Relaxed point defects in Cs2InCdOF5 (I4mm)

Each is one defect in a periodic cell, named by the atoms that it adds and removes. Nearby atoms may have rearranged, and its site needn't be the most stable one. Unless it was free, the lattice is the bulk crystal's, which may come from another functional.

One interstitial H atom (Cd6Cs12F30HIn6O6, charge +1), loosely relaxed in r2SCAN+rVV10:
61
Lattice="-6.3217 0 8.5566 -6.3217 0 -8.5566 -3.1609 -9.4826 -4.2783" pbc="T T T"
In -9.497 -9.457 -12.714
O -9.492 -9.441 -10.728
Cd -9.49 -9.467 -8.637
F -11.113 -7.837 -8.589
F -7.822 -4.829 -8.551
F -7.816 -7.804 -8.473
In -6.333 -6.324 -8.522
Cs -9.534 -6.309 -6.412
O -6.194 -6.195 -6.432
Cs -6.393 -2.977 -6.431
H -5.525 -5.505 -6.349
F -9.476 -3.167 -6.32
F -4.733 -4.722 -4.466
F -7.946 -7.955 -4.383
Cd -12.629 -6.324 -4.37
F -14.281 -7.965 -4.307
F -10.99 -7.962 -4.318
F -4.711 -7.933 -4.346
F -11 -4.689 -4.314
F -7.943 -4.707 -4.343
F -7.977 -1.641 -4.292
F -4.694 -1.647 -4.323
Cd -6.371 -6.363 -4.233
In -3.188 -3.191 -4.177
In -9.486 -3.175 -4.146
O -9.473 -9.419 -2.176
O -9.504 -3.231 -2.167
O -3.201 -3.207 -2.196
Cs -12.651 -3.15 -2.155
Cs -3.158 -0.067 -2.153
F -12.649 -6.321 -2.079
Cs -9.489 -6.322 -2.125
Cs -3.174 -6.317 -2.149
Cs -6.336 -3.158 -2.135
Cs -9.48 -0.019 -2.137
F -6.321 -6.327 -2.005
F -6.312 -0.002 -2.043
Cd -9.49 -3.16 -0.09
Cd -3.174 -3.168 -0.107
F -7.83 -7.853 -0.03
F -11.171 -7.823 0.011
F -7.837 -4.812 -0.026
F -4.795 -4.808 -0.033
F -11.152 -1.512 -0.038
F -7.842 -1.523 -0.027
F -4.799 -1.517 -0.031
F -1.539 -1.5 -0.046
In -6.312 -6.326 0.139
F -11.162 -4.819 0.088
In -6.324 -0.003 0.125
Cs -9.313 -6.379 2.122
O -6.298 -6.334 2.112
Cs -6.325 -3.156 2.135
Cs -9.478 -0.019 2.124
F -9.5 -9.472 2.229
F -9.515 -3.179 2.218
Cs -3.178 -0.015 2.153
F -7.982 -4.7 4.236
F -7.986 -1.658 4.233
F -4.686 -1.656 4.249
Cd -6.328 -0.016 4.181

One interstitial H atom (Cd6Cs12F30HIn6O6, charge -1), loosely relaxed in r2SCAN+rVV10:
61
Lattice="-6.3217 0 8.5566 -6.3217 0 -8.5566 -3.1609 -9.4826 -4.2783" pbc="T T T"
O -9.262 -9.3 -10.773
F -11.214 -7.731 -8.715
F -7.816 -7.832 -8.605
F -7.819 -4.807 -8.562
In -6.327 -6.35 -8.414
In -6.335 0 -8.431
Cs -6.218 -3.246 -6.457
Cs -12.632 -9.447 -6.406
Cs -9.506 -6.458 -6.447
O -6.265 -6.307 -6.433
F -9.773 -3.507 -6.396
F -9.236 -9.313 -5.944
F -8.226 -1.944 -5.089
Cd -6.499 -0.176 -4.541
F -14.306 -7.958 -4.376
F -4.579 -1.723 -4.396
F -4.698 -7.973 -4.304
Cd -12.659 -6.362 -4.347
Cd -6.329 -6.304 -4.347
F -8.004 -4.742 -4.317
F -4.652 -4.706 -4.26
F -11.051 -7.961 -4.179
F -11.07 -4.729 -4.203
In -9.543 -3.236 -4.207
F -7.933 -7.867 -4.104
In -3.126 -3.19 -4.113
In -9.468 -9.464 -3.971
H -7.193 -0.805 -3.197
O -9.408 -3.092 -2.224
Cs -6.375 -9.385 -2.128
Cs -9.499 -6.301 -2.101
Cs -3.155 -6.327 -2.1
Cs -12.657 -3.177 -2.107
Cs -6.285 -3.123 -2.127
O -3.105 -3.141 -2.125
Cs -3.245 -0.011 -2.129
O -9.48 -9.433 -2.029
F -12.641 -6.313 -2.019
F -6.39 -6.239 -2.038
F -4.856 -4.788 -0.065
Cd -9.472 -3.135 -0.13
F -11.12 -7.851 0.016
F -7.887 -7.81 0.036
F -11.103 -4.812 -0.049
F -7.886 -4.777 -0.007
Cd -3.18 -3.189 -0.041
F -11.129 -1.533 -0.044
In -6.363 -6.281 0.14
F -4.784 -1.551 0.139
F -7.851 -1.516 0.056
F -1.522 -1.52 0.053
O -6.331 -6.294 2.125
Cs -9.501 -6.308 2.156
F -9.44 -3.217 2.239
Cs -6.366 -3.185 2.166
Cs -9.491 -0.005 2.191
F -7.961 -4.715 4.286
F -7.937 -1.668 4.292
F -4.739 -1.679 4.289
Cd -6.332 -0.014 4.306
F -6.356 -0.027 6.553

One interstitial H atom (Cd6Cs12F30HIn6O6, atomic moments summing to 0.6 μB), loosely relaxed in r2SCAN+rVV10:
61
Lattice="-6.3217 0 8.5566 -6.3217 0 -8.5566 -3.1609 -9.4826 -4.2783" pbc="T T T"
O -9.414 -9.454 -10.705
Cd -9.353 -9.346 -8.602
F -11.15 -7.744 -8.624
F -7.792 -7.791 -8.549
F -7.841 -4.803 -8.539
In -6.287 -6.29 -8.4
In -6.336 -0.013 -8.396
Cs -12.615 -9.459 -6.399
Cs -9.505 -6.359 -6.392
O -6.233 -6.265 -6.425
Cs -6.233 -3.196 -6.439
F -9.664 -3.344 -6.289
F -9.407 -9.424 -6.123
F -8.186 -1.898 -4.742
F -14.302 -7.983 -4.313
F -4.691 -7.966 -4.27
F -7.949 -7.93 -4.251
Cd -12.704 -6.387 -4.342
Cd -6.332 -6.309 -4.345
F -8.045 -4.75 -4.288
F -4.586 -1.652 -4.32
F -11.027 -7.97 -4.231
F -4.683 -4.673 -4.242
In -9.472 -9.475 -4.052
F -11.122 -4.788 -4.139
In -9.651 -3.332 -4.12
In -3.14 -3.173 -4.114
H -7.547 -1.215 -4.138
O -9.32 -3.006 -2.196
O -9.435 -9.406 -2.09
Cs -6.359 -9.409 -2.138
Cs -9.473 -6.366 -2.085
Cs -3.172 -6.299 -2.12
Cs -12.698 -3.155 -2.087
Cs -6.292 -3.124 -2.119
O -3.095 -3.125 -2.13
Cs -3.16 -0.002 -2.084
F -12.658 -6.329 -1.994
F -6.364 -6.283 -2.022
F -11.089 -4.782 -0.075
Cd -9.473 -3.146 -0.108
F -11.129 -7.849 0.01
F -7.875 -4.796 -0.008
F -4.831 -4.776 -0.045
Cd -3.183 -3.177 -0.045
F -11.125 -1.534 -0.031
F -7.847 -7.835 0.051
F -7.841 -1.518 0.055
F -4.798 -1.536 0.063
F -1.541 -1.531 0.053
In -6.343 -6.286 0.155
O -6.269 -6.259 2.136
Cs -9.491 -6.318 2.168
Cs -6.365 -3.176 2.162
Cs -9.462 -0.011 2.164
F -9.464 -3.192 2.26
F -7.981 -4.711 4.282
F -7.939 -1.658 4.268
F -4.743 -1.717 4.291
Cd -6.324 -0.016 4.258
F -6.341 -0.021 6.56

One interstitial H atom (Cd6Cs12F30HIn6O6, charge +1), loosely relaxed in HSE06:
61
Lattice="-6.3217 0 8.5566 -6.3217 0 -8.5566 -3.1609 -9.4826 -4.2783" pbc="T T T"
In -9.496 -9.46 -12.71
O -9.493 -9.444 -10.733
Cd -9.494 -9.473 -8.652
F -11.111 -7.831 -8.588
F -7.813 -7.799 -8.466
In -6.332 -6.324 -8.526
F -7.818 -4.833 -8.539
Cs -9.565 -6.308 -6.413
O -6.198 -6.193 -6.436
H -5.528 -5.506 -6.355
Cs -6.393 -2.947 -6.426
F -9.471 -3.168 -6.309
F -4.729 -4.722 -4.461
F -7.949 -7.953 -4.38
Cd -12.631 -6.324 -4.386
F -14.288 -7.97 -4.305
F -10.992 -7.969 -4.312
F -4.714 -7.941 -4.346
F -10.997 -4.686 -4.311
F -7.942 -4.705 -4.342
F -7.981 -1.65 -4.289
F -4.693 -1.653 -4.317
Cd -6.372 -6.365 -4.234
In -3.187 -3.187 -4.174
In -9.486 -3.177 -4.14
O -9.473 -9.426 -2.181
Cs -3.173 -6.322 -2.156
O -9.5 -3.231 -2.17
O -3.202 -3.213 -2.201
Cs -12.652 -3.144 -2.165
Cs -3.161 -0.094 -2.154
F -12.649 -6.321 -2.076
Cs -9.489 -6.328 -2.131
Cs -6.335 -3.154 -2.138
Cs -9.48 -0.014 -2.144
F -6.318 -6.327 -2
F -6.311 0.001 -2.037
Cd -9.483 -3.157 -0.101
Cd -3.179 -3.163 -0.121
F -11.172 -7.815 0.02
F -7.827 -7.846 -0.027
F -7.834 -4.816 -0.019
F -4.798 -4.809 -0.03
F -11.151 -1.507 -0.04
F -7.838 -1.513 -0.023
F -4.804 -1.507 -0.028
F -1.537 -1.495 -0.044
In -6.309 -6.326 0.141
F -11.166 -4.824 0.09
In -6.324 0 0.126
Cs -9.283 -6.38 2.126
O -6.302 -6.335 2.105
Cs -6.321 -3.16 2.134
Cs -9.486 -0.018 2.117
F -9.502 -9.47 2.237
F -9.51 -3.177 2.227
Cs -3.179 -0.019 2.155
F -7.985 -4.691 4.236
F -7.988 -1.66 4.233
Cd -6.321 -0.02 4.167
F -4.682 -1.664 4.258

One interstitial H atom (Cd6Cs12F30HIn6O6, atomic moments summing to 0.8 μB), loosely relaxed in HSE06:
61
Lattice="-6.3217 0 8.5566 -6.3217 0 -8.5566 -3.1609 -9.4826 -4.2783" pbc="T T T"
In -9.494 -9.467 -12.713
O -9.495 -9.449 -10.74
Cd -9.5 -9.477 -8.654
F -11.131 -7.832 -8.62
In -6.343 -6.341 -8.55
F -7.914 -7.906 -8.372
F -7.914 -4.722 -8.436
Cs -9.534 -6.301 -6.424
O -6.221 -6.205 -6.391
H -5.543 -5.523 -6.389
Cs -6.393 -2.968 -6.432
F -9.488 -3.119 -6.286
F -10.979 -7.992 -4.351
F -7.952 -7.963 -4.362
Cd -12.629 -6.321 -4.449
F -10.987 -4.655 -4.354
F -4.715 -4.705 -4.437
F -14.299 -7.988 -4.343
F -4.704 -7.943 -4.329
F -7.95 -4.687 -4.318
F -4.699 -1.655 -4.317
F -7.983 -1.63 -4.278
Cd -6.367 -6.357 -4.234
In -3.183 -3.174 -4.178
In -9.488 -3.164 -4.138
F -12.651 -6.319 -2.308
O -9.468 -9.449 -2.191
Cs -3.121 -6.317 -2.152
O -9.511 -3.217 -2.17
O -3.205 -3.205 -2.208
Cs -3.152 -0.067 -2.158
Cs -12.646 -9.46 -2.143
Cs -9.546 -6.328 -2.12
Cs -12.655 -3.191 -2.137
Cs -6.329 -3.152 -2.149
Cs -9.484 -0.015 -2.142
F -6.319 -6.324 -2.024
F -6.33 -0.041 -2.019
F -7.809 -7.85 -0.062
F -7.821 -4.813 -0.051
F -4.818 -4.802 -0.056
Cd -9.488 -3.154 -0.091
Cd -3.18 -3.156 -0.123
F -11.138 -1.5 -0.031
F -7.843 -1.53 -0.019
F -4.803 -1.524 -0.029
F -1.547 -1.484 -0.045
F -11.053 -7.916 0.126
In -6.311 -6.324 0.105
In -6.325 -0.01 0.12
F -11.069 -4.734 0.254
Cs -9.306 -6.385 2.111
O -6.299 -6.341 2.063
Cs -6.326 -3.157 2.129
Cs -3.175 -0.02 2.139
F -9.478 -3.122 2.244
F -7.994 -4.667 4.19
F -7.969 -1.667 4.246
Cd -6.317 -0.029 4.169
F -4.685 -1.644 4.271
F -6.316 -0.024 6.534

One interstitial H atom (Cd6Cs12F30HIn6O6, charge -1), loosely relaxed in HSE06:
61
Lattice="-6.3217 0 8.5566 -6.3217 0 -8.5566 -3.1609 -9.4826 -4.2783" pbc="T T T"
In -9.489 -9.481 -12.715
O -9.259 -9.298 -10.785
F -11.22 -7.718 -8.717
F -7.802 -7.819 -8.593
F -7.819 -4.809 -8.564
In -6.324 -6.34 -8.406
Cs -6.224 -3.263 -6.462
Cs -12.628 -9.457 -6.405
Cs -9.505 -6.449 -6.443
O -6.264 -6.308 -6.435
F -9.777 -3.509 -6.391
F -9.218 -9.287 -5.917
F -8.232 -1.951 -5.079
Cd -6.493 -0.173 -4.554
F -14.306 -7.957 -4.393
Cd -12.655 -6.36 -4.366
Cd -6.337 -6.311 -4.358
F -4.569 -1.735 -4.408
F -4.698 -7.983 -4.3
F -8.007 -4.741 -4.309
F -4.652 -4.709 -4.255
F -11.047 -7.964 -4.171
F -11.064 -4.727 -4.192
In -9.543 -3.242 -4.207
F -7.936 -7.869 -4.072
In -3.129 -3.198 -4.111
In -9.465 -9.461 -3.963
H -7.175 -0.798 -3.182
O -9.406 -3.088 -2.232
Cs -6.394 -9.392 -2.129
Cs -9.497 -6.303 -2.099
Cs -3.154 -6.336 -2.103
Cs -12.658 -3.18 -2.105
Cs -6.307 -3.101 -2.144
O -3.112 -3.141 -2.13
Cs -3.25 -0.018 -2.121
O -9.485 -9.446 -2.032
F -12.64 -6.318 -2.01
F -6.393 -6.236 -2.03
F -11.108 -4.812 -0.055
F -4.866 -4.781 -0.08
Cd -9.471 -3.13 -0.149
F -11.12 -7.844 0.019
F -7.882 -7.805 0.036
F -7.885 -4.775 -0.008
Cd -3.184 -3.185 -0.049
F -11.135 -1.532 -0.049
In -6.365 -6.274 0.139
F -7.845 -1.507 0.065
F -4.789 -1.546 0.147
F -1.514 -1.513 0.057
O -6.329 -6.294 2.114
Cs -9.5 -6.306 2.151
F -9.436 -3.225 2.245
Cs -6.361 -3.193 2.168
Cs -9.498 -0.007 2.184
F -7.963 -4.711 4.292
F -7.937 -1.683 4.293
F -4.736 -1.69 4.289
Cd -6.329 -0.018 4.293
F -6.358 -0.029 6.55
